Relaxed structures from a DFT study of these cases:
- Al on Ga's site with added H near the interface of amorphous Al2O3 on amorphous InGaZnO4
- Al on Ga's site near the interface of amorphous Al2O3 on amorphous InGaZnO4

They can include metastable forms and reference structures, such as a clean host or a free molecule. Learned potentials proposed many of the starting structures, and made any amorphous part.

A periodic cell (Al53Ga19HIn20O158Zn20, charge +1), relaxed in r2SCAN:
271
Lattice="11 0 0 0 11 0 0 0 25.6374" pbc="T T T"
O 7.56 9.483 0.231
Ga 8.282 3.743 0.324
O 0.263 9.917 0.259
In 2.562 3.938 0.525
Zn 6.923 0.252 0.672
Zn 3.538 0.523 0.682
O 5.694 7.198 0.682
Ga 5.685 5.307 1.087
O 8.971 5.311 1.104
In 3.568 7.512 1.097
In 9.395 9.078 1.056
O 5.844 3.222 1.185
In 10.946 6.133 1.17
O 1.38 7.717 1.151
O 3.831 5.384 1.335
O 9.056 2.643 1.624
O 3.32 9.825 1.644
O 3.1 2.176 1.674
Zn 10.958 2.889 1.651
O 0.401 0.968 1.761
Zn 1.444 9.633 1.858
O 0.927 4.453 2.187
O 5.82 0.263 2.364
O 9.643 7.531 2.538
O 8.791 10.581 2.481
Ga 5.765 2.095 2.568
O 6.397 5.558 2.873
Zn 8.449 5.798 2.957
Ga 10.364 0.286 3.099
O 4.3 7.698 3.112
Ga 2.856 1.991 3.467
Zn 8.831 2.858 3.521
O 0.399 9.722 3.528
In 4.228 9.867 3.542
O 1.046 6.682 3.726
O 7.129 2.066 3.838
O 4.604 2.665 3.917
Zn 5.002 4.68 3.975
Ga 1.326 4.843 3.984
Ga 10.733 7.96 3.974
In 7.37 10.883 4.122
O 2.897 0.368 4.301
O 9.364 4.527 4.255
Zn 2.87 7.094 4.271
In 6.053 7.332 4.301
O 1.629 2.981 4.358
O 10.08 1.436 4.51
O 5.984 9.405 4.529
O 3.208 5.161 4.557
O 7.948 6.895 5.009
O 2.919 8.813 5.143
Zn 1.544 10.163 5.112
Ga 5.834 2.406 5.489
O 6.212 4.234 5.527
O 8.746 9.983 5.466
Zn 0.156 2.862 5.655
O 10.695 8.091 5.774
O 0.874 4.844 5.942
O 6.822 0.949 6.038
In 8.292 4.989 5.956
O 5.061 6.785 6.109
In 2.847 4.001 6.348
In 9.665 0.489 6.477
O 4.25 2.313 6.571
In 8.732 8.195 6.639
Zn 0.328 6.499 6.729
O 0.726 10.649 6.829
In 3.892 8.253 6.918
Zn 2.903 0.891 7
O 9.797 2.563 7.071
O 1.585 2.441 7.155
O 4.233 10.359 7.262
Zn 5.665 5.355 7.353
O 9.439 6.232 7.379
O 1.758 7.681 7.596
In 6.451 10.788 7.697
O 7.457 4.386 7.799
O 7.074 8.77 7.794
Al 0.829 9.198 7.889
O 4.01 4.472 8.03
O 8.554 0.358 8.306
H 0.356 0.627 8.429
In 8.111 2.524 8.512
Ga 4.446 2.683 8.547
O 10.216 8.875 8.525
O 6.099 1.842 8.645
In 0.324 3.141 8.707
Zn 8.548 5.488 9.017
O 4.207 8.289 9.032
O 3.391 1.108 9.089
O 5.947 6.089 9.235
O 1.94 9.735 9.239
Ga 3.928 10.172 9.157
O 0.164 1.017 9.308
O 9.533 3.794 9.631
Zn 2.254 7.543 9.555
In 6.334 8.12 9.646
O 5.736 10.344 9.799
O 1.685 3.908 10.034
Ga 9.997 7.865 10.073
Zn 1.851 0.391 10.209
O 8.325 7.024 10.217
In 9.422 0.089 10.281
Ga 4.714 5.273 10.303
O 4.546 3.405 10.383
O 0.497 6.882 10.385
Zn 6.092 1.251 10.54
O 8.011 1.651 10.575
O 3.219 6.373 10.746
Ga 2.898 3.046 11.202
O 9.721 9.295 11.252
In 1.176 5.314 11.645
O 2.24 1.423 11.704
In 9.208 2.944 11.69
O 3.364 9.369 11.768
Ga 4.226 7.483 11.949
O 5.452 5.9 11.998
Zn 7.535 6.312 11.98
O 5.882 8.466 11.978
O 10.212 0.944 12.098
O 5.257 1.178 12.236
O 0.037 3.555 12.34
O 8.2 4.599 12.437
Zn 4.993 10.297 12.374
O 2.812 4.223 12.594
Ga 0.859 1.251 12.894
Ga 9.784 8.942 13.065
O 8.29 7.775 13.235
Ga 2.265 9.107 13.268
Zn 4.407 4.841 13.405
O 0.519 8.273 13.395
O 3.24 7.367 13.465
O 0.408 5.611 13.609
Ga 6.032 1.955 13.67
O 7.914 2.133 13.704
Ga 6.672 8.444 13.791
O 1.484 10.751 13.809
O 5.935 3.765 13.952
Al -0.001 3.966 14.128
Al 7.754 4.08 14.062
O 6.253 10.202 14.084
O 0.521 2.21 14.411
O 9.507 10.033 14.526
Al 0.593 6.975 14.62
In 9.361 1.133 14.911
O 9.367 3.798 14.925
O 7.43 5.609 15.024
O 3.053 9.238 15.07
O 5.696 7.621 15.227
O 4.116 5.683 15.291
Al 3.607 7.512 15.291
O 5.367 1.459 15.37
O 10.172 7.279 15.604
Al 1.88 10.455 15.564
O 3.037 3.352 15.744
O 1.949 6.744 15.671
Al 6.195 10.928 15.698
Al 5.799 5.735 15.831
O 0.687 4.23 15.92
Al 2.449 5.023 16.024
Al 8.61 6.52 16.043
Al 9.788 9.026 16.01
Al 1.339 2.49 16.092
O 7.842 0.317 16.263
O 2.194 0.985 16.285
O 8.143 8.293 16.311
O 0.417 9.716 16.349
Al 4.578 2.757 16.378
O 10.474 1.896 16.636
Al 9.712 3.577 16.744
O 5.707 4.127 16.751
O 5.499 9.758 16.802
Al 6.488 8.24 16.945
O 8.889 5.176 17.203
O 8.014 2.833 17.291
O 3.914 7.666 17.266
O 6.632 6.411 17.369
Al 7.22 4.365 17.644
O 2.704 10.182 17.714
Al 7.865 1.167 17.826
O 2.474 5.208 17.802
Al 4.15 9.311 17.849
O 4.267 1.945 17.902
O 1.52 2.61 18.041
Al 2.605 1.058 18.138
Al 0.956 9.614 18.065
Al 2.692 6.872 18.315
O 10.3 3.56 18.522
O 1.345 7.968 18.524
O 6.44 0.539 18.649
Al 10.848 1.81 18.646
O 10.168 9.128 18.573
Al 1.147 4.319 18.676
O 6.727 8.517 18.718
O 0.842 0.234 18.829
O 9.278 0.847 18.819
O 0.112 5.774 18.904
Al 9.441 5.085 19.238
Al 7.186 6.811 19.172
O 7.44 4.779 19.348
O 8.927 6.865 19.338
Al 10.684 7.472 19.277
Al 5.082 1.536 19.467
O 4.523 9.353 19.635
Al 9.451 10.317 19.68
Al 6.349 9.98 19.805
O 3.312 0.919 19.882
O 3.421 6.743 19.93
O 0.432 1.943 20.447
O 1.875 4.252 20.356
O 5.916 6.41 20.359
O 5.963 2.822 20.452
O 7.961 10.181 20.525
Al 0.949 0.222 20.724
Al 4.806 7.781 20.743
Al 6.126 4.645 20.806
O 5.535 0.373 20.882
O 2.049 9.782 20.86
Al 3.735 10.507 20.945
O 9.751 4.734 20.958
O 0.094 7.502 21.008
Al 2.93 5.496 21.074
O 10.422 10.39 21.102
Al 1.284 3.01 21.494
O 6.165 8.795 21.468
O 4.359 4.596 21.656
Al 6.573 1.675 21.824
Al 0.036 5.806 21.828
Al 1.644 8.194 21.785
O 3.583 8.228 22.02
O 1.8 6.292 22.17
Al 7.564 9.621 22.151
O 8.244 2.354 22.259
O 7.171 4.871 22.313
Al 8.857 4.207 22.405
O 0.979 0.499 22.541
O 2.679 2.471 22.516
O 0.416 3.986 22.649
O 3.845 10.939 22.765
Al 4.123 3.39 22.937
Al 10.59 10.258 22.887
O 6.96 0.113 23.013
O 9.038 9.088 23.004
O 5.592 2.418 23.136
O 9.768 5.953 23.106
Al 2.451 0.866 23.319
O 0.753 8.878 23.291
O 5.008 6.44 23.643
Al 4.126 7.909 23.649
Al 6.565 5.765 23.728
Al 5.327 10.832 23.747
Al 9.261 7.474 23.778
Al 8.69 1.731 23.877
O 9.983 0.538 24.204
O 9.302 3.545 24.219
O 7.564 7.171 24.211
Al 0.091 3.939 24.346
O 5.342 9.127 24.259
O 4.042 3.478 24.708
O 2.818 8.064 24.79
O 2.133 0.535 24.98
Al 5.698 2.65 25.03
Al 1.033 8.404 25.026
O 6.682 4.612 25.114
O 5.181 0.812 25.238
O 7.487 1.956 25.186
O 0.994 5.15 25.226
O 10.258 7.667 25.241
Al 6.539 8.227 25.214
O 0.574 2.58 25.365
Al 0.428 0.748 25.52

A periodic cell (Al53Ga19HIn20O158Zn20, charge +1), relaxed in r2SCAN:
271
Lattice="11 0 0 0 11 0 0 0 25.6374" pbc="T T T"
Ga 8.262 3.71 0.292
O 7.566 9.455 0.268
O 0.245 9.889 0.26
In 2.541 3.905 0.512
Zn 6.856 0.216 0.62
Zn 3.519 0.502 0.636
O 5.681 7.176 0.692
O 8.953 5.298 1.03
Ga 5.66 5.264 1.053
In 10.934 6.107 1.099
In 3.533 7.482 1.107
O 1.365 7.694 1.131
In 9.4 9.058 1.113
O 5.833 3.161 1.191
O 3.814 5.351 1.342
O 3.048 2.148 1.629
O 8.998 2.623 1.603
O 3.327 9.776 1.555
Zn 10.913 2.837 1.672
O 0.345 0.915 1.752
Zn 1.457 9.622 1.853
O 0.857 4.44 2.187
O 5.749 0.224 2.277
O 9.735 7.461 2.517
Ga 5.791 2.028 2.584
O 8.82 10.401 2.726
O 6.386 5.496 2.828
Zn 8.489 5.748 2.883
O 4.3 7.746 3.119
Ga 10.405 0.226 3.175
Ga 2.842 1.942 3.423
In 4.353 9.909 3.398
Zn 8.793 2.792 3.508
O 0.5 9.684 3.573
O 1.219 6.709 3.76
O 7.101 1.954 3.913
O 4.587 2.61 3.902
Zn 4.955 4.639 3.939
Ga 10.845 7.906 3.946
Ga 1.318 4.847 3.955
In 6.119 7.3 4.08
O 2.94 0.28 4.16
O 9.25 4.502 4.22
O 10.029 1.489 4.414
O 1.659 2.951 4.351
Zn 3.004 7.098 4.518
In 7.567 10.919 4.491
O 3.197 5.136 4.58
O 6.018 9.412 4.654
O 7.989 6.957 4.869
Zn 1.705 10.092 5.143
O 3.118 8.802 5.365
Ga 5.753 2.365 5.504
O 6.144 4.192 5.484
Zn 0.029 2.678 5.603
O 10.682 7.99 5.741
O 0.711 4.742 5.851
In 8.171 5.032 5.872
O 8.941 10.185 5.881
O 5.223 6.78 5.954
O 6.613 0.901 6.191
In 2.684 3.874 6.24
In 8.697 8.226 6.526
O 4.176 2.366 6.629
In 4.805 8.71 6.599
Zn 0.156 6.36 6.707
O 1.019 10.429 6.926
O 1.439 2.343 7.085
O 9.745 2.35 7.178
Zn 2.756 0.852 7.312
Zn 5.619 5.353 7.251
O 9.229 6.308 7.348
In 10.016 0.207 7.351
O 6.865 8.833 7.608
O 7.383 4.364 7.717
O 4.189 10.508 7.664
O 3.818 4.704 7.898
O 1.43 7.245 7.952
Al 0.988 8.971 8.017
In 6.338 10.955 8.039
In 8.077 2.548 8.512
Ga 4.386 2.861 8.473
O 10.257 8.976 8.51
O 4.312 7.995 8.637
O 8.348 0.303 8.701
In 0.254 3.026 8.72
Zn 3.052 6.457 8.664
O 6.02 1.956 8.764
Zn 8.399 5.544 8.986
O 3.114 1.697 9.227
O 6.036 5.962 9.306
O 1.969 9.676 9.338
O 10.886 1.004 9.393
Ga 3.804 9.617 9.424
In 6.368 8.032 9.523
O 9.468 3.924 9.555
H 0.707 6.831 9.562
O 1.622 4.056 9.892
Zn 1.651 0.436 9.983
O 5.599 10.055 9.958
Ga 9.867 8.094 10.089
O 8.257 7.17 10.198
O 4.638 3.48 10.332
O 0.21 6.822 10.416
Ga 4.874 5.269 10.554
In 9.317 0.335 10.664
O 7.927 1.945 10.73
Zn 5.975 1.956 10.733
O 3.304 6.377 10.654
Ga 2.818 2.929 10.883
O 9.707 9.42 11.373
O 2.021 1.41 11.558
In 9.209 3.277 11.621
In 1.333 5.347 11.633
O 3.477 9.328 11.636
Ga 4.247 7.493 11.978
Zn 7.494 6.482 12.065
O 5.951 8.398 12.088
Zn 5.248 10.297 12.075
O 5.434 5.926 12.181
O 5.229 1.195 12.27
O 0.006 3.759 12.286
O 2.913 4.111 12.339
O 8.044 4.717 12.45
O 10.065 1.077 12.555
Ga 0.893 1.29 12.953
Ga 9.82 8.95 13.184
Ga 2.335 9.163 13.199
O 8.328 7.797 13.327
O 3.191 7.404 13.444
O 0.57 8.301 13.359
Zn 4.274 4.736 13.485
O 0.74 5.634 13.662
Ga 5.961 1.947 13.75
O 7.807 2.215 13.831
O 1.546 10.773 13.789
Ga 6.699 8.498 13.876
O 5.849 3.767 13.988
Al 0.074 4.054 14.104
Al 7.697 4.09 14.078
O 6.346 10.269 14.085
O 0.861 2.462 14.315
Al 0.687 7.051 14.632
O 9.54 9.989 14.659
In 9.289 1.085 14.802
O 9.418 3.933 14.827
O 7.397 5.609 15.048
O 3.15 9.291 15.015
O 4.093 5.724 15.277
Al 3.636 7.561 15.296
O 5.694 7.641 15.254
O 5.31 1.444 15.429
Al 1.958 10.475 15.543
O 10.225 7.284 15.58
Al 6.2 10.939 15.714
O 3.051 3.425 15.763
Al 5.774 5.752 15.849
O 1.984 6.841 15.76
O 0.666 4.291 16.01
Al 8.663 6.508 15.968
Al 1.376 2.533 16.054
Al 2.431 5.085 16.055
Al 9.842 9.01 16.182
O 7.836 0.33 16.262
O 2.224 1.015 16.266
O 8.167 8.238 16.329
O 0.536 9.672 16.31
O 10.485 1.918 16.448
Al 4.571 2.79 16.4
Al 9.762 3.614 16.656
O 5.698 4.144 16.758
O 5.538 9.754 16.812
Al 6.515 8.225 16.963
O 8.033 2.867 17.225
O 8.903 5.202 17.175
O 3.935 7.69 17.28
O 6.585 6.404 17.404
Al 7.237 4.396 17.61
O 2.758 10.21 17.696
Al 7.869 1.211 17.788
O 2.499 5.226 17.828
O 4.257 1.988 17.924
Al 4.192 9.324 17.856
O 1.511 2.603 18.019
Al 1.028 9.622 18.02
Al 2.621 1.079 18.119
Al 2.705 6.897 18.316
O 10.13 9.126 18.387
O 10.299 3.547 18.471
O 1.352 7.99 18.546
O 6.451 0.575 18.638
Al 10.862 1.818 18.631
Al 1.139 4.326 18.634
O 6.745 8.523 18.729
O 0.845 0.22 18.791
O 9.3 0.854 18.752
O 0.105 5.777 18.853
Al 9.439 5.083 19.197
Al 7.19 6.806 19.171
Al 10.683 7.466 19.238
O 7.455 4.781 19.328
O 8.933 6.875 19.329
Al 5.087 1.555 19.463
O 4.539 9.362 19.637
Al 9.456 10.308 19.595
Al 6.361 9.998 19.792
O 3.307 0.923 19.875
O 3.43 6.753 19.931
O 1.851 4.25 20.334
O 0.429 1.924 20.417
O 5.969 2.833 20.442
O 5.93 6.412 20.37
O 7.983 10.195 20.489
Al 0.959 0.201 20.682
Al 4.818 7.782 20.748
Al 6.133 4.645 20.797
O 2.067 9.768 20.834
O 5.541 0.384 20.869
O 9.758 4.729 20.919
Al 3.739 10.511 20.926
O 0.1 7.501 20.968
O 10.442 10.331 21.019
Al 2.924 5.487 21.051
Al 1.267 3.002 21.468
O 6.176 8.81 21.459
O 4.349 4.588 21.64
Al 6.573 1.684 21.809
Al 0.025 5.807 21.796
Al 1.654 8.181 21.764
O 3.591 8.211 22.023
O 1.788 6.277 22.148
Al 7.582 9.627 22.118
O 8.249 2.34 22.228
O 7.181 4.856 22.302
Al 8.874 4.194 22.379
O 0.964 0.477 22.493
O 2.66 2.463 22.501
O 0.375 3.949 22.629
O 3.836 10.929 22.74
Al 10.589 10.232 22.833
Al 4.109 3.382 22.923
O 6.969 0.106 22.995
O 9.042 9.071 22.968
O 5.585 2.419 23.116
O 9.759 5.949 23.073
Al 2.43 0.848 23.29
O 0.755 8.866 23.266
O 5.011 6.418 23.645
Al 6.568 5.744 23.718
Al 4.124 7.885 23.653
Al 5.324 10.804 23.707
Al 8.674 1.698 23.847
Al 9.252 7.463 23.764
O 9.975 0.51 24.164
O 9.283 3.524 24.199
O 7.561 7.152 24.215
Al 0.075 3.888 24.331
O 5.348 9.109 24.256
O 4.028 3.461 24.697
O 2.805 8.027 24.776
O 2.097 0.509 24.945
Al 5.682 2.625 25.015
Al 1.024 8.393 25.009
O 6.651 4.575 25.1
O 5.156 0.793 25.186
O 7.467 1.922 25.153
O 0.997 5.103 25.192
O 10.25 7.657 25.22
Al 6.538 8.205 25.223
O 0.533 2.545 25.374
Al 0.398 0.714 25.512

A periodic cell (Al53Ga19HIn20O158Zn20, charge +1), relaxed in r2SCAN:
271
Lattice="11 0 0 0 11 0 0 0 25.6374" pbc="T T T"
Ga 8.261 3.709 0.288
O 7.567 9.459 0.264
O 0.249 9.894 0.256
In 2.542 3.911 0.502
Zn 6.853 0.217 0.622
Zn 3.524 0.503 0.641
O 5.685 7.174 0.682
Ga 5.662 5.264 1.048
O 8.953 5.298 1.022
In 10.932 6.112 1.091
In 3.537 7.485 1.103
O 1.368 7.697 1.126
In 9.402 9.065 1.106
O 5.84 3.163 1.186
O 3.816 5.353 1.335
O 3.051 2.157 1.62
O 9.002 2.624 1.598
O 3.332 9.777 1.56
O 0.348 0.924 1.747
Zn 10.916 2.846 1.667
Zn 1.462 9.625 1.847
O 0.856 4.451 2.183
O 5.745 0.227 2.28
O 9.733 7.465 2.506
Ga 5.791 2.031 2.581
O 8.824 10.408 2.72
O 6.389 5.496 2.822
Zn 8.487 5.748 2.874
O 4.308 7.737 3.107
Ga 10.407 0.235 3.169
Ga 2.843 1.959 3.413
In 4.345 9.904 3.415
Zn 8.794 2.792 3.502
O 0.502 9.693 3.564
O 1.221 6.722 3.762
O 7.101 1.958 3.911
O 4.588 2.623 3.895
Zn 4.954 4.647 3.934
Ga 10.842 7.915 3.933
Ga 1.318 4.859 3.951
In 6.12 7.302 4.075
O 2.938 0.302 4.152
O 9.249 4.502 4.211
O 1.661 2.964 4.344
O 10.034 1.493 4.413
Zn 3.005 7.112 4.516
In 7.564 10.92 4.484
O 3.197 5.149 4.58
O 6.03 9.408 4.65
O 7.987 6.954 4.864
Zn 1.708 10.11 5.128
O 3.162 8.849 5.301
Ga 5.75 2.369 5.497
O 6.142 4.196 5.482
Zn 0.028 2.696 5.596
O 10.662 8.006 5.721
O 0.701 4.746 5.84
In 8.175 5.032 5.866
O 8.933 10.194 5.885
O 5.221 6.782 5.953
O 6.599 0.898 6.183
In 2.681 3.89 6.239
In 8.693 8.226 6.516
O 4.169 2.369 6.622
In 4.797 8.701 6.606
Zn 0.17 6.381 6.692
O 1.038 10.448 6.918
O 1.44 2.358 7.082
O 9.744 2.353 7.176
Zn 5.616 5.353 7.246
In 10.022 0.21 7.342
Zn 2.757 0.862 7.294
O 9.239 6.305 7.336
O 6.869 8.83 7.613
O 7.381 4.362 7.71
O 1.549 7.303 7.749
O 4.178 10.5 7.667
O 3.821 4.705 7.904
Al 1.01 8.963 7.969
In 6.34 10.952 8.031
In 8.077 2.548 8.507
Ga 4.384 2.859 8.464
O 10.285 8.958 8.486
O 8.352 0.302 8.693
In 0.253 3.025 8.717
Zn 3.009 6.467 8.655
O 4.329 7.987 8.653
O 6.019 1.953 8.755
Zn 8.397 5.539 8.969
O 3.117 1.683 9.224
O 6.058 5.963 9.319
O 10.893 0.995 9.38
O 1.957 9.623 9.356
Ga 3.808 9.612 9.419
In 6.382 8.033 9.531
O 9.473 3.927 9.558
O 1.621 4.042 9.898
Zn 1.653 0.412 9.969
O 5.604 10.062 9.958
Ga 9.89 8.104 10.07
O 8.306 7.154 10.188
O 4.638 3.481 10.321
Ga 4.863 5.273 10.538
H 1.127 7.603 10.466
O 3.286 6.386 10.649
O 0.352 7.039 10.623
In 9.319 0.345 10.655
O 7.924 1.946 10.72
Zn 5.971 1.953 10.722
Ga 2.825 2.908 10.876
O 9.7 9.435 11.358
O 2.011 1.395 11.546
In 9.2 3.271 11.626
In 1.345 5.32 11.638
O 3.48 9.325 11.64
Ga 4.254 7.492 11.981
Zn 7.498 6.481 12.055
O 5.965 8.39 12.072
Zn 5.259 10.296 12.069
O 5.421 5.921 12.171
O 5.23 1.197 12.264
O 10.986 3.792 12.29
O 2.925 4.089 12.333
O 8.034 4.716 12.445
O 10.072 1.094 12.548
Ga 0.901 1.287 12.957
Ga 9.831 8.947 13.163
Ga 2.351 9.174 13.219
O 8.337 7.796 13.314
O 3.202 7.412 13.45
O 0.584 8.317 13.378
Zn 4.273 4.733 13.484
Ga 5.962 1.953 13.744
O 0.786 5.627 13.68
O 7.81 2.22 13.82
O 1.559 10.782 13.804
Ga 6.71 8.495 13.871
O 5.851 3.77 13.992
Al 0.077 4.064 14.109
Al 7.697 4.096 14.076
O 6.343 10.264 14.074
O 0.871 2.476 14.305
Al 0.699 7.054 14.634
O 9.539 9.991 14.636
In 9.29 1.087 14.793
O 9.418 3.942 14.824
O 7.399 5.614 15.042
O 3.16 9.295 15.025
O 5.7 7.644 15.248
O 4.096 5.726 15.275
Al 3.645 7.564 15.301
O 5.312 1.445 15.422
O 10.227 7.282 15.569
Al 1.966 10.475 15.563
Al 6.2 10.938 15.704
O 3.052 3.43 15.76
Al 5.778 5.753 15.847
O 1.99 6.851 15.771
Al 1.377 2.538 16.05
O 0.664 4.293 16.017
Al 8.666 6.507 15.966
Al 2.432 5.09 16.052
Al 9.843 9.011 16.153
O 7.837 0.329 16.252
O 2.227 1.023 16.267
O 8.172 8.242 16.32
O 0.528 9.677 16.311
O 10.486 1.921 16.433
Al 4.572 2.792 16.396
Al 9.764 3.614 16.654
O 5.701 4.145 16.756
O 5.54 9.757 16.807
Al 6.519 8.228 16.96
O 8.034 2.865 17.219
O 8.903 5.201 17.172
O 3.946 7.691 17.279
O 6.59 6.408 17.399
Al 7.24 4.393 17.608
O 2.753 10.208 17.681
Al 7.873 1.208 17.781
O 2.504 5.228 17.826
O 4.258 1.989 17.919
Al 4.192 9.329 17.851
O 1.51 2.606 18.019
Al 1.018 9.621 18.024
Al 2.62 1.082 18.118
Al 2.71 6.898 18.311
O 10.139 9.126 18.405
O 10.297 3.545 18.469
O 1.356 7.99 18.544
O 6.455 0.576 18.633
Al 10.865 1.821 18.637
Al 1.141 4.329 18.63
O 9.304 0.853 18.746
O 6.751 8.527 18.724
O 0.851 0.224 18.791
O 0.105 5.777 18.849
Al 9.441 5.082 19.197
Al 7.192 6.808 19.167
Al 10.686 7.466 19.239
O 7.457 4.78 19.325
O 8.935 6.874 19.328
Al 5.09 1.555 19.458
O 4.54 9.364 19.63
Al 9.459 10.311 19.598
Al 6.364 9.999 19.789
O 3.31 0.922 19.87
O 3.433 6.755 19.927
O 1.854 4.253 20.33
O 0.431 1.927 20.419
O 5.971 2.833 20.438
O 5.932 6.413 20.364
O 7.984 10.201 20.489
Al 0.962 0.203 20.684
Al 4.82 7.783 20.743
Al 6.135 4.645 20.792
O 2.068 9.769 20.83
O 5.543 0.384 20.864
O 9.761 4.729 20.918
Al 3.741 10.511 20.924
Al 2.928 5.489 21.046
O 0.102 7.5 20.969
O 10.443 10.338 21.022
Al 1.273 3.005 21.466
O 6.178 8.811 21.452
O 4.352 4.589 21.633
Al 6.575 1.684 21.804
Al 0.03 5.806 21.796
Al 1.657 8.183 21.761
O 3.594 8.218 22.018
O 1.794 6.28 22.145
Al 7.583 9.629 22.116
O 8.251 2.341 22.223
O 7.182 4.859 22.297
Al 8.873 4.195 22.375
O 0.97 0.479 22.494
O 2.664 2.464 22.496
O 0.384 3.956 22.626
O 3.839 10.932 22.738
Al 10.592 10.236 22.834
Al 4.114 3.384 22.918
O 6.97 0.108 22.991
O 9.044 9.073 22.965
O 5.587 2.419 23.111
O 9.762 5.95 23.071
Al 2.435 0.851 23.29
O 0.758 8.869 23.263
O 5.012 6.421 23.633
Al 4.127 7.889 23.647
Al 6.569 5.747 23.712
Al 5.326 10.807 23.705
Al 8.676 1.7 23.843
Al 9.255 7.465 23.759
O 9.978 0.513 24.162
O 9.285 3.525 24.192
O 7.563 7.155 24.208
Al 0.076 3.894 24.326
O 5.352 9.111 24.251
O 4.032 3.465 24.69
O 2.809 8.032 24.772
O 2.103 0.514 24.946
Al 5.685 2.628 25.01
Al 1.027 8.396 25.006
O 7.47 1.924 25.148
O 6.651 4.576 25.093
O 5.158 0.796 25.184
O 0.998 5.11 25.186
O 10.252 7.663 25.215
Al 6.541 8.208 25.218
O 0.537 2.552 25.368
Al 0.404 0.72 25.509
